Relaxed structures: Rb2LiTiCl6

One point defect at a time was put into Rb2LiTiCl6: Rb vacancy; Ti interstitial; Rb interstitial. The perfect cell has 30 atoms. Its lattice was held, and the atoms relaxed.

Rb2LiTiCl6 (P-3m1), spin-polarized, relaxed in r2SCAN:
{"group": "P-3m1", "cell": {"a": 7.075, "c": 5.983}, "sites": [["Cl", "6i", 0.1609, 0.3219, 0.7362], ["Li", "1a", 0, 0, 0], ["Rb", "2d", "1/3", "2/3", 0.2565], ["Ti", "1b", 0, 0, 0.5]]}

Rb2LiTiCl6 (P-3m1), spin-polarized, relaxed in PBEsol:
{"group": "P-3m1", "cell": {"a": 6.973, "c": 5.948}, "sites": [["Cl", "6i", 0.1612, 0.3223, 0.7367], ["Li", "1a", 0, 0, 0], ["Rb", "2d", "1/3", "2/3", 0.2621], ["Ti", "1b", 0, 0, 0.5]]}

A neutral Rb vacancy in Rb2LiTiCl6 (P-3m1), 30-atom cell, spin-polarized, relaxed in r2SCAN:
{"group": "R3", "cell": {"a": 12.254, "c": 17.948}, "sites": [["Cl", "9b", 0.0038, 0.1766, 0.4232], ["Cl", "9b", 0.0047, 0.4938, 0.5776], ["Cl", "9b", 0.1563, 0.4887, 0.7538], ["Cl", "9b", 0.1604, 0.3377, 0.2444], ["Cl", "9b", 0.1608, 0.3339, 0.5789], ["Cl", "9b", 0.1619, 0.4927, 0.4216], ["Li", "9b", 0.002, 0.3311, 0.3334], ["Rb", "3a", 0, 0, 0.5817], ["Rb", "3a", 0, 0, 0.9141], ["Rb", "9b", 0.0009, 0.6631, 0.7527], ["Ti", "9b", 0.0005, 0.3336, 0.8338]]}

A neutral Rb vacancy in Rb2LiTiCl6 (P-3m1), 30-atom cell, spin-polarized, relaxed in PBEsol:
{"group": "R3", "cell": {"a": 12.078, "c": 17.845}, "sites": [["Cl", "9b", 0.0038, 0.1757, 0.0895], ["Cl", "9b", 0.0051, 0.495, 0.2444], ["Cl", "9b", 0.1573, 0.4896, 0.4206], ["Cl", "9b", 0.1611, 0.3377, 0.9109], ["Cl", "9b", 0.1616, 0.3338, 0.2454], ["Cl", "9b", 0.1626, 0.4933, 0.0882], ["Li", "9b", 0.0015, 0.331, 0], ["Rb", "3a", 0, 0, 0.2458], ["Rb", "3a", 0, 0, 0.5786], ["Rb", "9b", 0.0012, 0.663, 0.4215], ["Ti", "9b", 0.0005, 0.3336, 0.5004]]}

A neutral Ti interstitial in Rb2LiTiCl6 (P-3m1), 30-atom cell, spin-polarized, relaxed in r2SCAN:
31
Lattice="7.0748 0 5.9825 -3.5374 6.127 5.9825 -3.5374 -6.127 5.9825" pbc="T T T"
Ti -0.003 -0.061 2.835
Cl -1.614 1.191 4.209
Cl 1.77 0.893 4.267
Cl -0.223 -2.01 4.43
Li 0.045 -0.035 5.953
Ti -3.54 5.796 6.088
Cl -3.392 -4.219 7.152
Rb 3.423 2.065 7.426
Rb 0.141 -4.015 7.527
Cl 5.256 -1.137 7.492
Cl -1.734 -1.037 7.533
Cl 1.752 -0.967 7.539
Cl -0.005 1.941 7.512
Cl -1.842 4.799 7.517
Rb -3.548 1.857 7.716
Ti -0.027 -0.005 9.006
Cl 0.121 -2.043 10.432
Rb -3.28 -2.212 10.517
Rb 3.499 -1.203 10.543
Cl -1.777 0.925 10.518
Rb -0.234 3.976 10.464
Li 3.75 -4.07 10.558
Cl -5.181 0.51 10.638
Cl 1.523 1.129 10.607
Cl 3.432 3.851 10.587
Cl 1.764 -5.387 10.652
Li -0.064 -0.174 12.018
Cl 1.687 -1.119 13.57
Cl -1.768 -0.998 13.588
Cl 0.075 2.027 14.16
Ti -0.004 -0.271 15.132

A neutral Ti interstitial in Rb2LiTiCl6 (P-3m1), 30-atom cell, spin-polarized, relaxed in PBEsol:
31
Lattice="6.9731 0 5.9482 -3.4866 6.0389 5.9482 -3.4866 -6.0389 5.9482" pbc="T T T"
Ti 0.001 -0.087 2.718
Cl 1.746 0.875 4.139
Cl -1.578 1.17 4.077
Cl -0.194 -1.957 4.345
Li 0.046 -0.018 5.868
Ti -3.494 5.703 6.106
Cl -3.345 -4.131 7.125
Cl 0.027 1.918 7.439
Rb 3.391 2.077 7.401
Rb 0.158 -3.944 7.518
Cl 5.164 -1.195 7.459
Cl -1.699 -1.009 7.453
Cl 1.731 -0.94 7.49
Cl -1.806 4.65 7.478
Rb -3.542 1.822 7.707
Ti -0.022 0.011 8.928
Rb -0.204 3.932 10.343
Rb -3.244 -2.198 10.361
Cl 0.118 -2.006 10.356
Rb 3.448 -1.166 10.399
Cl -1.761 0.896 10.412
Cl 1.486 1.124 10.531
Li 3.677 -4.008 10.617
Cl -5.09 0.479 10.649
Cl 3.391 3.766 10.55
Cl 1.698 -5.345 10.666
Li -0.06 -0.173 11.951
Cl 1.64 -1.062 13.549
Cl -1.73 -0.938 13.574
Cl 0.061 2.017 14.223
Ti -0.012 -0.263 15.156

A neutral Rb interstitial in Rb2LiTiCl6 (P-3m1), 30-atom cell, spin-polarized, relaxed in r2SCAN:
{"group": "P-1", "cell": {"a": 9.265, "b": 9.265, "c": 9.265, "alpha": 82.8, "beta": 82.8, "gamma": 82.8}, "sites": [["Cl", "2i", 0.0766, 0.9271, 0.2539], ["Cl", "2i", 0.0923, 0.2847, 0.3466], ["Cl", "2i", 0.1527, 0.7945, 0.9196], ["Cl", "2i", 0.2045, 0.1521, 0.9295], ["Cl", "2i", 0.2596, 0.5816, 0.4037], ["Cl", "2i", 0.3199, 0.4471, 0.0717], ["Cl", "2i", 0.4007, 0.5783, 0.7243], ["Cl", "2i", 0.4013, 0.2363, 0.5588], ["Cl", "2i", 0.4417, 0.0957, 0.2329], ["Li", "1h", 0.5, 0.5, 0.5], ["Li", "2i", 0.2025, 0.1284, 0.1797], ["Rb", "1c", 0, 0.5, 0], ["Rb", "2i", 0.0816, 0.3747, 0.6644], ["Rb", "2i", 0.2555, 0.9062, 0.5746], ["Rb", "2i", 0.438, 0.762, 0.1137], ["Ti", "1a", 0, 0, 0], ["Ti", "2i", 0.3555, 0.3436, 0.3114]]}

A neutral Rb interstitial in Rb2LiTiCl6 (P-3m1), 30-atom cell, spin-polarized, relaxed in PBEsol:
{"group": "P-1", "cell": {"a": 9.165, "b": 9.165, "c": 9.165, "alpha": 82.43, "beta": 82.43, "gamma": 82.43}, "sites": [["Cl", "2i", 0.0712, 0.3192, 0.4449], ["Cl", "2i", 0.0754, 0.7928, 0.8518], ["Cl", "2i", 0.0812, 0.8497, 0.2087], ["Cl", "2i", 0.2352, 0.442, 0.0952], ["Cl", "2i", 0.2525, 0.0779, 0.9271], ["Cl", "2i", 0.2738, 0.5982, 0.4198], ["Cl", "2i", 0.3489, 0.0921, 0.2854], ["Cl", "2i", 0.4044, 0.2598, 0.5811], ["Cl", "2i", 0.4393, 0.5983, 0.7638], ["Li", "1h", 0.5, 0.5, 0.5], ["Li", "2i", 0.1761, 0.2021, 0.1326], ["Rb", "1b", 0, 0, 0.5], ["Rb", "2i", 0.1116, 0.4342, 0.7622], ["Rb", "2i", 0.3356, 0.9205, 0.6273], ["Rb", "2i", 0.4249, 0.7434, 0.092], ["Ti", "1a", 0, 0, 0], ["Ti", "2i", 0.3131, 0.355, 0.3427]]}
